Relaxed structures: Cmcm BaCu4S3(010) on Fddd RuAl2(101)

2 cells of BaCu4S3(010) on 2 of RuAl2(101), with [100] along [010]; the film is strained by +1.4% and −1.3% in the plane and +0.3% along its normal. The learned potential PET-MAD placed the film on the substrate, for up to three pairs of terminations. DFT then relaxed up to 6 Å on each side of the interface, with the rest of the substrate held and the rest of the film rigid, and the same atoms of each slab alone.

The interface (88 Al, 16 Ba, 64 Cu, 44 Ru and 48 S atoms), relaxed in r2SCAN+rVV10:
260
Lattice="0 7.9625 0 -9.9517 0 0 0 0 64" pbc="T T F"
Al -6.382 3.375 7.112
Al -1.406 3.375 7.112
Al -8.874 6.576 7.112
Al -3.898 6.576 7.112
Al -6.28 0.454 7.237
Al -1.304 0.454 7.237
Al -8.767 1.532 7.243
Al -3.791 1.532 7.243
Ru -8.851 4.008 7.444
Ru -3.875 4.008 7.444
Ru -6.367 5.936 7.447
Ru -1.391 5.936 7.447
Al -4.992 2.662 9.297
Al -0.016 2.662 9.297
Al -7.48 7.287 9.295
Al -2.504 7.287 9.295
Ru -9.926 0.015 9.385
Ru -4.95 0.015 9.385
Ru -7.439 1.968 9.391
Ru -2.463 1.968 9.391
Al -7.392 4.578 9.357
Al -2.416 4.578 9.357
Al -9.88 5.37 9.356
Al -4.904 5.37 9.356
Al -8.506 0.626 11.402
Al -3.53 0.626 11.402
Al -6.018 1.363 11.404
Al -1.042 1.363 11.404
Al -8.55 3.335 11.402
Al -3.574 3.335 11.402
Ru -6.055 3.982 11.444
Ru -1.079 3.982 11.444
Ru -8.543 5.967 11.446
Ru -3.567 5.967 11.446
Al -6.063 6.616 11.402
Al -1.088 6.616 11.402
Ru -7.161 0 13.485
Ru -2.185 0 13.485
Ru -9.649 1.991 13.485
Ru -4.673 1.991 13.485
Al -7.161 2.621 13.485
Al -2.185 2.621 13.485
Al -9.649 4.611 13.485
Al -4.673 4.611 13.485
Al -7.161 5.342 13.485
Al -2.185 5.342 13.485
Al -9.649 7.332 13.485
Al -4.673 7.332 13.485
Al -5.782 0.63 15.556
Al -0.807 0.63 15.556
Al -8.27 1.36 15.556
Al -3.295 1.36 15.556
Al -5.782 3.351 15.556
Al -0.807 3.351 15.556
Ru -8.27 3.981 15.556
Ru -3.295 3.981 15.556
Ru -5.782 5.972 15.556
Ru -0.807 5.972 15.556
Al -8.27 6.602 15.556
Al -3.295 6.602 15.556
Ru -9.38 0 17.628
Ru -4.404 0 17.628
Ru -6.892 1.991 17.628
Ru -1.916 1.991 17.628
Al -9.38 2.621 17.628
Al -4.404 2.621 17.628
Al -6.892 4.611 17.628
Al -1.916 4.611 17.628
Al -9.38 5.342 17.628
Al -4.404 5.342 17.628
Al -6.892 7.332 17.628
Al -1.916 7.332 17.628
Al -8.002 0.63 19.699
Al -3.026 0.63 19.699
Al -5.514 1.36 19.699
Al -0.538 1.36 19.699
Al -8.002 3.351 19.699
Al -3.026 3.351 19.699
Ru -5.514 3.981 19.699
Ru -0.538 3.981 19.699
Ru -8.002 5.972 19.699
Ru -3.026 5.972 19.699
Al -5.514 6.602 19.699
Al -0.538 6.602 19.699
Ru -6.623 0 21.77
Ru -1.647 0 21.77
Ru -9.111 1.991 21.77
Ru -4.135 1.991 21.77
Al -6.623 2.621 21.77
Al -1.647 2.621 21.77
Al -9.111 4.611 21.77
Al -4.135 4.611 21.77
Al -6.623 5.342 21.77
Al -1.647 5.342 21.77
Al -9.111 7.332 21.77
Al -4.135 7.332 21.77
Al -0.296 0.644 23.829
Al -7.744 1.35 23.82
Al -5.21 3.316 23.844
Al -0.274 3.363 23.838
Ru -7.721 3.973 23.822
Ru -2.758 3.996 23.843
Ru -5.233 5.976 23.846
Ru -0.271 5.977 23.818
Al -7.716 6.619 23.847
Al -2.744 6.622 23.846
Al -5.253 0.609 23.855
Al -2.781 1.389 23.867
Ru -8.845 0.014 25.849
Al -8.876 5.337 25.846
Ru -6.342 1.965 25.886
Ru -1.346 2.008 25.879
Al -8.809 2.647 25.88
Al -6.341 4.57 25.861
Al -1.411 4.609 25.925
Al -3.89 5.397 25.934
Al -1.344 7.341 25.937
Ru -3.851 0.051 25.965
Al -3.775 2.712 25.995
Al -6.27 7.291 25.96
Ru -7.399 5.919 27.733
Al -7.562 0.499 27.869
Al -5.025 1.469 27.919
Ru -4.927 3.988 27.924
Ru -9.858 4.056 27.864
Ru -2.404 5.992 27.854
Al -2.459 0.549 28.018
Al -9.943 1.588 27.957
Al -7.401 3.325 27.972
Al -9.872 6.592 28.026
Al -4.863 6.578 28.165
Al -2.324 3.411 28.265
Cu -3.775 2.195 29.915
S -5.27 0.18 29.977
Cu -3.663 4.968 29.969
Cu -1.069 5.468 30
Cu -1.345 1.48 30.085
Ba -7.466 5.873 30.572
S -5.44 3.688 30.868
S -0.1 7.6 30.94
Ba -7.812 1.73 31.069
S -9.857 3.846 31.056
S -2.921 6.018 31.895
Cu -4.144 7.91 32.049
S -2.874 1.856 32.074
Cu -3.654 3.979 32.632
Cu -1.187 3.078 32.818
Cu -1.335 0.405 32.869
Cu -9.031 4.411 33.13
Cu -6.144 3.924 33.171
Cu -9.312 7.043 33.189
Cu -1.399 5.461 33.398
Cu -6.238 7.902 33.486
S -7.383 5.925 33.684
Cu -4.592 1.907 33.825
Cu -4.472 6.001 33.794
S -7.29 1.991 33.954
Cu -9.534 1.981 34.338
S -0.513 0.038 34.988
S -4.456 3.942 34.992
S -0.513 4.02 34.988
S -4.456 7.923 34.992
Ba -7.462 0 36.368
Ba -7.462 3.982 36.368
Ba -2.486 1.99 36.491
Ba -2.486 5.971 36.491
S -9.433 1.951 37.867
S -5.49 2.034 37.87
S -9.433 5.933 37.867
S -5.49 6.015 37.87
Cu -4.756 0.061 38.664
Cu -0.218 3.926 38.661
Cu -4.756 4.042 38.664
Cu -0.218 7.907 38.661
S -2.486 3.974 39.163
S -2.486 7.956 39.163
Cu -6.255 1.852 39.982
Cu -1.279 1.85 40.029
Cu -8.697 2.121 39.994
Cu -3.72 2.13 40.025
Cu -6.255 5.834 39.982
Cu -1.279 5.832 40.029
Cu -8.697 6.102 39.994
Cu -3.72 6.111 40.025
S -7.463 3.979 40.847
S -7.463 7.96 40.847
Cu -9.733 0.055 41.35
Cu -9.733 4.036 41.35
Cu -5.197 3.928 41.355
Cu -5.197 7.909 41.355
S -4.456 1.951 42.147
S -0.513 2.029 42.143
S -4.456 5.933 42.147
S -0.513 6.01 42.143
Ba -7.462 1.991 43.524
Ba -7.462 5.972 43.524
Ba -2.486 0 43.646
Ba -2.486 3.981 43.646
S -5.49 0.043 45.025
S -9.433 3.942 45.022
S -5.49 4.024 45.025
S -9.433 7.923 45.022
Cu -0.218 1.936 45.816
Cu -4.756 2.052 45.82
Cu -0.218 5.917 45.816
Cu -4.756 6.033 45.82
S -2.486 1.984 46.318
S -2.486 5.965 46.318
Cu -8.697 0.13 47.149
Cu -6.255 3.843 47.137
Cu -8.697 4.112 47.149
Cu -6.255 7.824 47.137
Cu -3.72 0.139 47.18
Cu -1.279 3.841 47.184
Cu -3.72 4.12 47.18
Cu -1.279 7.822 47.184
S -7.463 1.988 48.002
S -7.463 5.97 48.002
Cu -5.197 1.937 48.51
Cu -9.733 2.045 48.505
Cu -5.197 5.918 48.51
Cu -9.733 6.026 48.505
S -0.513 0.038 49.298
S -4.456 3.942 49.302
S -0.513 4.02 49.298
S -4.456 7.923 49.302
Ba -7.462 0 50.679
Ba -7.462 3.982 50.679
Ba -2.486 1.99 50.801
Ba -2.486 5.971 50.801
S -9.433 1.951 52.178
S -5.49 2.034 52.18
S -9.433 5.933 52.178
S -5.49 6.015 52.18
Cu -4.748 0.055 53.03
Cu -0.216 3.936 53.034
Cu -4.748 4.037 53.03
Cu -0.216 7.917 53.034
S -2.488 3.964 53.688
S -2.488 7.946 53.688
Cu -8.726 1.989 54.309
Cu -6.255 1.972 54.287
Cu -8.726 5.971 54.309
Cu -6.255 5.954 54.287
Cu -1.265 1.911 54.443
Cu -1.265 5.892 54.443
Cu -3.767 2.083 54.453
Cu -3.767 6.064 54.453
S -7.473 3.972 54.72
S -7.473 7.954 54.72
Cu -9.425 3.976 55.807
Cu -5.516 3.967 55.797
Cu -5.516 7.948 55.797
Cu -9.425 7.958 55.807
S -4.713 1.976 56.534
S -0.29 1.986 56.522
S -4.713 5.957 56.534
S -0.29 5.967 56.522
Ba -2.498 3.973 57.023
Ba -2.498 7.955 57.023

The strained slab of Cmcm BaCu4S3(010) alone (16 Ba, 64 Cu and 48 S atoms), relaxed in r2SCAN+rVV10:
128
Lattice="0 7.9625 0 -9.9517 0 0 0 0 40.32" pbc="T T F"
Ba -7.488 1.98 6.737
Ba -7.488 5.961 6.737
S -9.708 3.964 7.201
S -5.268 3.977 7.213
S -9.709 7.945 7.212
S -5.269 7.958 7.201
Cu -4.447 1.984 7.906
Cu -0.579 1.976 7.906
Cu -0.58 5.949 7.906
Cu -4.445 5.974 7.906
S -2.513 1.98 9.005
S -2.513 5.962 9.008
Cu -8.735 0.051 9.302
Cu -6.245 3.915 9.303
Cu -8.75 4.036 9.298
Cu -6.229 7.9 9.299
Cu -3.762 3.98 9.447
Cu -1.266 7.943 9.444
Cu -3.746 -0.001 9.456
Cu -1.282 3.96 9.452
S -7.487 1.981 10.023
S -7.487 5.963 10.021
Cu -5.212 1.942 10.71
Cu -9.763 2.025 10.707
Cu -5.215 5.922 10.71
Cu -9.762 6.007 10.709
S -0.54 0.031 11.563
S -4.483 3.935 11.567
S -0.54 4.012 11.563
S -4.483 7.916 11.567
Ba -7.489 3.974 12.944
Ba -7.489 7.956 12.944
Ba -2.513 1.983 13.066
Ba -2.513 5.964 13.066
S -9.46 1.944 14.442
S -5.518 2.026 14.445
S -9.46 5.925 14.442
S -5.518 6.008 14.445
Cu -4.784 0.054 15.239
Cu -0.246 3.919 15.236
Cu -4.784 4.035 15.239
Cu -0.246 7.9 15.236
S -2.514 3.967 15.738
S -2.514 7.948 15.738
Cu -6.282 1.845 16.557
Cu -1.306 1.843 16.604
Cu -8.724 2.114 16.569
Cu -3.747 2.122 16.6
Cu -6.282 5.826 16.557
Cu -1.306 5.824 16.604
Cu -8.724 6.095 16.569
Cu -3.747 6.104 16.6
S -7.49 3.972 17.422
S -7.49 7.953 17.422
Cu -9.76 0.047 17.925
Cu -5.224 3.92 17.93
Cu -9.76 4.029 17.925
Cu -5.224 7.902 17.93
S -4.483 1.944 18.722
S -0.54 2.022 18.718
S -4.483 5.925 18.722
S -0.54 6.003 18.718
Ba -7.489 1.984 20.099
Ba -7.489 5.965 20.099
Ba -2.513 3.974 20.221
Ba -2.513 7.955 20.221
S -5.518 0.036 21.6
S -9.46 3.935 21.597
S -5.518 4.017 21.6
S -9.46 7.916 21.597
Cu -0.246 1.928 22.391
Cu -4.784 2.045 22.395
Cu -0.246 5.91 22.391
Cu -4.784 6.026 22.395
S -2.514 1.976 22.893
S -2.514 5.958 22.893
Cu -8.724 0.123 23.724
Cu -6.282 3.836 23.712
Cu -8.724 4.104 23.724
Cu -6.282 7.817 23.712
Cu -3.747 0.132 23.755
Cu -1.306 3.834 23.759
Cu -3.747 4.113 23.755
Cu -1.306 7.815 23.759
S -7.49 1.981 24.577
S -7.49 5.962 24.577
Cu -5.224 1.93 25.085
Cu -9.76 2.038 25.08
Cu -5.224 5.911 25.085
Cu -9.76 6.019 25.08
S -0.54 0.031 25.873
S -4.483 3.935 25.877
S -0.54 4.012 25.873
S -4.483 7.916 25.877
Ba -7.489 3.974 27.254
Ba -7.489 7.956 27.254
Ba -2.513 1.983 27.376
Ba -2.513 5.964 27.376
S -9.46 1.944 28.752
S -5.518 2.026 28.755
S -9.46 5.925 28.752
S -5.518 6.008 28.755
Cu -4.776 0.048 29.605
Cu -0.243 3.928 29.609
Cu -4.776 4.029 29.605
Cu -0.243 7.91 29.609
S -2.515 3.957 30.263
S -2.515 7.938 30.263
Cu -8.753 1.982 30.884
Cu -6.283 1.965 30.862
Cu -6.283 5.947 30.862
Cu -8.753 5.963 30.884
Cu -1.292 1.904 31.018
Cu -3.794 2.076 31.028
Cu -1.292 5.885 31.018
Cu -3.794 6.057 31.028
S -7.5 3.965 31.295
S -7.5 7.946 31.295
Cu -9.452 3.969 32.382
Cu -5.543 3.96 32.372
Cu -5.543 7.941 32.372
Cu -9.452 7.951 32.382
S -4.74 1.969 33.109
S -0.318 1.979 33.097
S -4.74 5.95 33.109
S -0.318 5.96 33.097
Ba -2.526 3.966 33.598
Ba -2.526 7.947 33.598
